Relaxed structures: amorphous In63Sn27Zn10 oxide

A learned potential made each cell by melting and quenching, and DFT then relaxed it at 0 K.

A cell of the glass, with its volume free (In24O60Sn10Zn4), relaxed in r2SCAN+rVV10:
98
Lattice="10.8337 0 0 0 10.8337 0 0 0 10.8337" pbc="T T T"
O 6.293 7.92 0.529
In 5.483 9.867 0.456
O 9.882 8.756 0.582
In 8.379 1.664 0.694
Sn 2.586 4.414 0.728
O 3.917 0.412 0.846
Zn 10.048 4.679 0.84
O 0.758 5.819 0.831
O 7.33 10.683 0.798
O 1.073 3.061 0.957
O 8.197 5.658 0.965
O 3.85 8.36 1.135
O 1.045 10.547 1.056
O 4.03 3.071 1.215
O 7.114 3.158 1.531
Zn 2.66 9.736 1.776
O 9.554 0.805 2.232
Sn 10.483 9.736 2.297
O 3.138 5.509 2.378
O 9.612 3.787 2.484
Zn 1.487 6.672 2.52
In 4.712 7.183 2.62
Sn 3.953 1.631 2.684
Zn 7.454 10.393 2.704
In 0.114 2.253 2.82
Sn 7.828 4.639 2.782
O 1.22 8.5 2.85
O 5.743 0.799 3.002
O 6.06 5.701 3.327
O 8.896 8.968 3.322
O 2.074 2.315 3.413
O 6.116 8.747 3.424
O 3.341 10.607 3.58
O 0.914 5.428 3.91
O 8.686 6.15 3.852
O 0.23 10.541 4.167
O 4.308 2.998 4.307
In 2.512 4.232 4.284
O 3.52 7.834 4.251
O 7.363 3.577 4.517
In 7.267 7.437 4.534
O 7.882 0.226 4.562
In 5.323 10.337 4.596
In 1.94 9.401 4.803
O 10.237 2.637 4.865
In 5.55 4.484 5.138
In 10.335 6.13 5.081
Sn 8.368 2.017 5.235
Sn 9.42 9.741 5.16
O 3.541 5.394 5.717
O 10.566 8.15 5.761
O 5.672 1.118 5.998
O 6.038 6.43 5.997
Sn 3.993 7.348 6.132
O 2.283 0.338 6.238
In 3.746 1.875 6.153
O 7.942 8.701 6.178
In 0.675 1.708 6.259
O 2.171 3.237 6.333
O 5.023 9.143 6.321
O 9.791 0.441 6.383
O 2.419 8.502 6.706
O 9.314 5.754 6.779
O 7.997 2.352 7.157
O 5.125 3.66 7.196
In 9.326 7.687 7.636
In 2.979 4.639 7.848
In 6.409 9.22 7.833
Sn 6.149 1.901 7.867
O 10.625 2.487 8.016
In 6.229 5.759 8.031
O 4.173 6.555 8.008
In 2.948 10.036 8.101
In 9.102 0.721 8.292
O 4.191 1.117 8.252
In 9.708 4.403 8.338
O 0.994 5.297 8.291
O 7.1 0.174 8.474
O 9.791 9.489 8.57
O 7.683 4.532 8.661
O 7.354 7.571 8.681
O 1.521 0.354 9.17
O 4.691 9.247 9.269
O 9.82 6.631 9.498
O 2.652 3.339 9.616
O 1.622 8.479 9.619
O 6.149 2.366 9.833
Sn 0.994 6.622 9.8
In 0.678 2.231 9.912
O 5.458 5.435 10.024
Sn 0.229 9.88 10.101
O 9.873 0.785 10.229
In 4.112 1.92 10.223
In 4.487 7.27 10.15
O 9.492 3.398 10.323
O 2.865 5.948 10.262
In 6.994 4.231 10.59
In 8.245 7.527 10.788

A cell of the glass, with its volume free (In24O62Sn11Zn4), relaxed in r2SCAN+rVV10:
101
Lattice="10.9972 0 0 0 10.9972 0 0 0 10.9972" pbc="T T T"
O 7.033 1.653 0.07
O 9.533 6.529 0.14
In 7.553 5.802 0.224
O 4.509 0.679 0.529
Sn 5.047 2.646 0.46
O 9.88 1.538 0.573
In 6.333 10.518 0.557
Zn 2.604 5.533 0.681
O 2.126 9.689 0.811
O 10.301 9.798 0.798
O 1.729 1.596 0.915
O 1.25 7.056 0.972
O 5.965 8.503 0.963
Sn 8.406 2.787 1.09
O 6.468 3.977 1.066
O 3.921 6.911 1.32
In 10.783 5.664 1.669
In 0.238 0.415 1.842
O 7.752 10.628 2.036
O 9.328 4.236 2.102
Zn 2.279 2.887 2.243
O 7.113 6.147 2.226
Zn 8.932 9.169 2.16
In 2.449 8.244 2.316
O 4.402 2.923 2.412
O 1.684 4.718 2.357
Sn 5.555 7.491 2.663
O 9.945 7.693 2.838
O 7.697 2.44 2.997
In 6.291 4.276 3.244
O 10.621 1.625 3.492
O 4.127 8.726 3.464
O 2.369 1.46 3.624
O 0.667 10.107 3.631
O 7.111 8.235 3.73
In 7.111 0.583 3.76
In 8.539 6.56 3.836
O 5.021 5.916 3.869
O 1.665 7.284 4.004
In 9.474 3.33 4.125
O 10.606 5.209 4.132
O 5.086 0.334 4.199
Sn 4.111 2.084 4.305
Sn 1.562 5.332 4.349
O 3.074 4.075 4.729
O 7.939 4.821 4.743
In 0.006 8.397 4.674
Sn 0.908 0.812 4.853
O 5.801 2.998 4.856
O 8.383 10.536 4.912
In 4 9.701 5.312
O 0.852 2.832 5.682
O 9.297 7.565 5.669
In 7.395 8.783 5.711
In 4.777 6.241 5.892
O 2.303 10.701 5.923
O 8.984 2.417 5.966
O 3.713 2.02 6.39
O 6.643 6.868 6.411
O 1.714 5.582 6.482
O 3.526 7.791 6.456
O 5.651 9.672 6.505
Zn 8.662 0.497 6.576
O 10.865 0.548 6.643
Sn 2.489 3.641 6.673
O 0.688 8.49 6.747
In 8.114 5.432 6.846
In 5.637 2.705 6.909
O 4.254 4.594 7.176
Sn 10.518 2.584 7.264
O 8.32 9.646 7.439
O 6.861 1.167 7.644
O 9.903 4.443 7.699
O 6.863 4.111 7.823
Sn 2.096 7.248 7.775
In 9.791 8.207 7.8
In 1.286 10.411 7.77
O 1.301 3.168 8.239
In 6.433 10.205 8.309
O 8.729 6.588 8.539
O 9.461 1.648 8.745
O 0.429 6.943 8.976
In 7.565 2.594 9.108
O 2.282 9.01 9.104
O 10.662 9.719 9.091
O 2.105 0.812 9.24
In 4.758 4.826 9.186
O 3.337 6.457 9.259
O 5.297 2.814 9.428
Sn 10.128 5.386 9.491
O 4.844 9.718 9.732
O 6.01 6.242 9.976
O 7.609 10.108 10.004
In 9.431 0.021 10.169
In 1.557 2.765 10.243
O 8.564 4.053 10.339
In 4.645 7.72 10.447
Sn 3.152 10.644 10.408
In 0.578 8.487 10.606
O 0.489 4.519 10.727
O 3.398 3.894 10.863

A cell of the glass, with its volume free (In24O60Sn10Zn4), relaxed in r2SCAN+rVV10:
98
Lattice="10.8975 0 0 0 10.8975 0 0 0 10.8975" pbc="T T T"
Sn 3.327 1.499 0.001
O 8.005 3.677 0.017
O 1.903 0.086 0.229
O 7.217 6.226 0.223
O 6.427 8.858 0.454
In 0.892 4.012 0.561
O 4.543 0.052 0.74
O 7.094 0.875 0.657
O 5.448 3.463 0.753
O 9.77 10.481 0.789
O 9.249 7.574 0.857
Sn 9.019 5.565 0.978
O 3.158 7.42 1.137
In 5.384 7.116 1.294
O 0.981 8.627 1.261
In 3.088 9.521 1.422
Sn 7.242 2.702 1.671
O 2.479 4.803 1.794
O 3.354 2.18 1.855
O 0.393 2.565 1.977
O 10.752 5.465 2.049
In 6.63 10.164 2.155
Zn 10.165 1.077 2.292
Sn 4.253 4.016 2.306
In 10.01 8.784 2.34
In 1.661 6.638 2.427
O 8.114 4.51 2.478
O 4.939 8.722 2.632
O 5.319 5.668 2.804
O 8.336 1.548 2.977
O 5.944 3.032 3.309
O 8.161 9.238 3.258
O 2.728 10.239 3.381
Zn 1.275 3.167 3.549
O 10.681 10.442 3.581
O 5.683 0.236 3.723
In 3.918 1.247 3.666
O 0.229 7.534 3.739
O 3.264 3.371 4.016
Zn 10.12 5.802 4.003
In 6.895 4.958 4.175
O 2.863 6.638 4.461
In 4.039 8.629 4.49
In 6.959 1.584 4.697
O 0.54 1.756 4.847
O 0.53 4.57 4.799
Sn 1.355 10.775 4.938
O 8.494 6.008 5.042
In 9.099 9.985 4.973
Zn 1.299 7.352 5.436
O 3.081 0.78 5.482
O 8.074 3.247 5.495
In 3.288 4.781 5.494
In 10.176 3.162 5.693
O 5.428 5.172 5.718
O 2.363 9.057 5.829
O 5.488 8.342 5.945
O 7.599 0.081 6.009
O 5.521 2.167 6.161
O 10.829 10.224 6.294
O 8.628 8.674 6.571
O 10.886 7.11 6.736
O 2.86 3.499 7.049
In 8.779 6.565 7.059
Sn 6.766 9.476 7.112
In 3.911 1.506 7.246
In 6.759 3.376 7.235
In 5.284 6.564 7.271
O 10.592 3.08 7.707
Sn 10.532 8.818 7.74
O 5.004 10.377 7.837
O 3.374 7.115 7.877
In 3.058 9.322 7.853
O 2.296 0.406 8.127
O 8.09 4.879 8.123
O 6.775 7.614 8.192
O 5.301 4.57 8.322
O 7.845 2.184 8.617
In 0.687 1.513 8.672
O 9.468 7.59 8.9
In 3.271 4.087 8.958
O 10.342 10.505 8.976
O 1.269 8.578 9.101
O 7.434 10.032 9.069
Sn 9.247 3.554 9.197
O 4.402 2.083 9.308
O 1.989 5.406 9.897
Sn 2.986 7.099 9.946
O 3.745 8.982 9.909
In 8.571 0.649 10.031
In 5.503 10.231 9.952
O 1.94 2.746 10.063
In 6.236 4.686 10.149
In 7.89 8.013 10.106
O 10.177 2.017 10.169
O 10.205 4.915 10.342
O 4.71 6.147 10.403
Sn 0.437 9.752 10.612

A cell of the glass, with its volume free (In24O60Sn10Zn4), relaxed in r2SCAN+rVV10:
98
Lattice="10.8429 0 0 0 10.8429 0 0 0 10.8429" pbc="T T T"
O 6.426 3.256 0.321
O 9.368 7.512 0.38
In 1.66 9.896 0.447
In 8.025 9.072 0.471
In 7.327 1.342 0.622
In 3.639 7.045 0.572
O 3.672 9.217 0.602
O 0.661 0.802 0.927
Sn 0.391 6.866 0.972
In 9.369 3.89 1.103
O 8.805 10.771 1.398
O 4.159 3.437 1.639
In 2.033 3.593 1.776
In 5.988 4.652 1.781
O 2.195 5.811 1.79
Sn 4.828 10.371 1.832
O 7.998 5.322 1.896
O 6.42 9.12 1.853
O 5.084 6.481 1.966
O 0.967 8.593 1.997
O 8.368 2.413 2.194
O 5.937 1.119 2.318
O 0.127 3.138 2.417
In 10.167 0.983 2.528
O 3.178 0.628 2.637
O 10.649 6.253 2.86
In 4.454 2.26 3.427
In 5.838 7.798 3.395
O 4.337 9.317 3.539
Sn 8.786 5.994 3.625
O 8.541 8.072 3.594
O 5.941 3.904 3.771
In 10.709 8.243 3.833
O 2.765 3.468 3.872
In 2.365 5.873 3.891
In 2.356 9.963 3.94
O 0.232 10.334 4.065
In 7.599 2.574 4.213
Zn 10.661 3.468 4.312
O 9.503 1.639 4.518
O 8.945 4.248 4.496
O 1.875 7.865 4.573
O 7.052 6.345 4.718
O 4.252 6.42 4.733
O 5.707 1.507 5.076
O 1.02 4.789 5.173
O 6.158 8.652 5.314
Sn 5.706 5.054 5.481
O 9.784 6.943 5.473
Sn 8.072 8.089 5.746
In 5.283 10.439 5.669
Sn 10.236 0.296 5.863
O 1.074 1.483 5.886
O 3.211 10.04 5.933
O 8.592 9.995 5.928
In 2.323 3.188 6.001
In 3.558 7.9 6.14
O 4.261 3.949 6.243
O 7.1 3.51 6.278
In 0.279 5.794 6.841
O 0.598 9.868 7.003
O 3.429 1.69 7.158
O 5.443 6.016 7.221
In 5.412 2.33 7.264
O 9.181 1.13 7.419
O 2.236 6.926 7.397
Sn 1.989 0.415 7.502
O 5.826 0.13 7.692
Sn 8.544 2.971 7.695
O 7.671 8.22 7.705
O 9.988 4.226 7.813
O 1.787 4.307 7.79
O 4.678 8.466 7.868
Zn 7.811 10.366 7.918
In 3.583 5.28 8.201
O 10.394 6.998 8.292
In 1.055 8.346 8.575
O 7.003 2.458 8.736
Sn 6.161 7.231 8.664
O 0.82 1.452 8.771
O 4.681 3.6 8.901
O 2.771 10.143 9.036
Sn 4.79 9.975 9.22
In 0.599 3.474 9.35
O 7.436 5.821 9.369
Zn 6.47 4.228 9.493
Zn 9.245 6.346 9.62
O 4.61 6.257 9.775
O 8.093 10.756 9.826
O 0.117 9.568 9.941
In 10.134 0.617 10.01
O 6.202 8.738 10.028
O 9.507 2.676 10.182
O 1.785 7.417 10.435
In 4.23 2.556 10.601
O 2.253 3.277 10.605
O 5.043 0.589 10.658
O 10.646 5.14 10.8

A cell of the glass, with its volume free (In24O61Sn11Zn3), relaxed in r2SCAN+rVV10:
99
Lattice="10.9333 0 0 0 10.9333 0 0 0 10.9333" pbc="T T T"
In 10.652 3.652 0.058
O 2.728 1.353 0.348
O 9.92 5.514 0.264
In 9.133 9.888 0.305
O 9.532 7.843 0.52
O 1.965 9.527 0.456
O 5.562 0.763 0.587
O 7.234 8.916 0.584
O 4.607 9.128 0.696
O 1.709 4.144 1.011
O 6.51 5.776 1.009
Sn 1.047 0.296 1.148
O 10.878 1.939 1.222
O 8.099 3.24 1.159
O 5.179 3.438 1.187
O 2.076 6.857 1.226
O 8.205 0.478 1.415
Zn 0.027 6.81 1.406
Sn 3.085 8.444 1.703
In 7.707 7.243 1.896
In 6.21 10.139 2.013
In 4.059 1.836 2.086
O 10.558 10.057 2.123
Sn 6.685 4.181 2.291
In 9.266 2.071 2.541
O 2.34 0.351 2.712
Sn 1.656 4.362 2.974
O 6.08 8.099 2.986
O 8.12 5.385 3.22
O 0.463 6.157 3.187
O 5.193 0.577 3.335
O 3.093 3.041 3.499
O 0.018 3.376 3.575
O 9.043 7.921 3.594
O 2.827 8.735 3.651
O 7.567 2.714 3.808
O 7.586 10.197 3.789
Sn 9.634 9.882 3.936
O 5.699 4.495 4.097
O 2.858 5.558 4.101
O 9.694 0.923 4.253
In 9.798 6.051 4.493
Sn 2.109 10.56 4.514
In 6.743 0.973 4.658
In 7.09 8.255 4.768
In 1.961 7.21 4.869
O 0.498 9.361 4.882
Sn 7.458 4.443 5.095
In 3.901 4.164 5.259
In 10.587 2.429 5.42
O 1.398 1.215 5.624
O 9.436 4.279 5.599
O 7.717 6.39 5.743
O 0.197 6.821 6.02
O 8.749 9.378 5.994
O 3.406 10.495 6.033
O 3.968 2.361 6.312
O 6.546 0.609 6.643
O 3.068 7.592 6.615
O 6.129 8.558 6.558
O 7.043 3.441 6.724
O 5.067 5.292 6.831
In 10.453 8.641 6.821
O 2.31 4.835 6.907
O 9.604 1.955 7.177
Sn 2.633 1.025 7.259
In 4.291 9.089 7.409
In 5.601 2.216 7.593
In 6.634 6.623 7.559
In 7.43 9.948 7.721
O 0.328 10.249 7.77
In 0.651 5.662 7.872
Sn 3.584 6.048 7.944
In 8.523 3.578 8.185
O 9.63 5.323 8.252
O 1.279 1.76 8.546
Sn 10.334 0.881 8.708
O 2.881 10.123 8.673
O 3.968 1.636 8.812
O 4.97 7.295 8.82
O 10.602 7.73 8.768
O 7.815 8.008 8.794
O 5.616 10.006 8.909
O 2.103 6.902 9.117
O 7.352 5.432 9.219
O 6.632 2.832 9.326
O 8.486 10.923 9.295
In 1.26 8.996 9.41
O 1.077 4.324 9.505
O 3.843 4.704 9.646
Sn 9.075 6.655 9.711
O 9.435 2.448 9.775
In 2.585 2.92 9.838
Zn 6.02 8.423 10.092
In 4.151 10.886 10.224
In 5.804 4.58 10.348
O 10.931 10.695 10.362
Zn 2.245 5.642 10.679
In 7.441 1.611 10.783

A cell of the glass, with its volume free (In24O60Sn10Zn4), relaxed in r2SCAN+rVV10:
98
Lattice="10.7899 0 0 0 10.7899 0 0 0 10.7899" pbc="T T T"
O 4.252 0.046 0.034
O 5.76 2.294 0.031
Sn 2.585 1.246 0.213
O 1.69 10.216 0.507
O 0.833 2.195 0.721
In 4.567 3.933 0.775
In 8.697 4.791 1.038
O 10.741 5.214 0.98
O 9.775 8.485 1.018
O 7.392 10.636 1.096
O 2.697 4.993 1.334
Sn 8.795 1.433 1.513
O 6.45 4.775 1.477
In 5.642 0.992 1.642
O 3.752 7.833 1.583
O 3.653 2.094 1.847
Zn 0.455 9.526 1.82
O 6.664 7.525 1.863
In 0.919 3.718 2.232
In 8.273 9.061 2.343
O 9.715 3.01 2.515
O 9.688 0.004 2.675
O 7.307 2.102 2.698
Sn 2.713 6.51 2.721
In 5.151 8.586 2.963
O 8.538 5.378 3.089
O 1.064 7.732 3.113
O 4.663 10.636 3.124
Sn 6.45 5.663 3.245
O 1.512 10.386 3.322
O 4.384 5.484 3.433
In 3.014 1.072 3.608
O 1.366 2.362 3.8
O 1.52 5.179 3.83
O 6.846 9.625 3.889
O 9.126 8.077 3.964
Sn 8.525 3.456 4.118
O 3.51 7.875 4.23
In 10.732 0.773 4.33
In 10.329 6.426 4.451
O 6.234 7.114 4.622
O 6.765 4.214 4.67
Sn 1.858 8.943 4.702
O 4.153 2.325 4.849
In 2.718 3.848 4.961
In 5.34 0.004 5.224
O 9.324 1.973 5.238
O 9.812 4.574 5.36
Zn 4.5 6.624 5.421
Sn 7.667 8.449 5.369
O 3.242 10.414 5.48
O 6.606 1.459 5.793
O 0.917 7.496 5.863
O 0.67 10.273 5.882
In 5.643 3.232 6.164
O 4.228 4.836 6.229
O 8.782 9.943 6.213
O 8.888 7.201 6.376
O 6.124 9.257 6.441
O 1.647 2.946 6.479
Zn 10.53 3.273 6.655
In 8.245 1.01 6.894
O 3.821 7.455 7.076
In 10.281 8.803 7.114
In 2.269 10.671 7.405
O 7.487 4.015 7.601
In 1.811 7.032 7.815
O 9.867 1.827 7.854
In 8.375 5.898 7.895
O 6.406 6.797 7.937
O 4.776 2.678 8.056
Sn 5.262 8.581 8.112
In 2.648 3.106 8.243
In 4.671 5.615 8.196
O 1.367 9.002 8.226
O 4.199 10.302 8.166
O 10.485 6.455 8.417
O 2.641 5.279 8.533
O 7.132 0.979 8.742
O 1.745 1.199 8.993
O 0.505 3.792 9.01
O 9.368 8.891 9
Zn 5.12 0.931 9.16
In 6.921 3.141 9.37
Sn 10.554 2.104 9.699
O 4.326 7.508 9.658
O 6.494 8.896 9.716
O 5.611 4.97 9.919
In 8.043 10.222 9.861
O 8.385 6.258 10.237
Sn 10.167 7.457 10.172
O 3.05 3.158 10.283
In 1.516 5.081 10.338
O 1.411 7.256 10.36
O 9.656 0.574 10.642
In 6.296 6.941 10.604
In 3.017 8.799 10.644
O 8.704 3.004 10.676
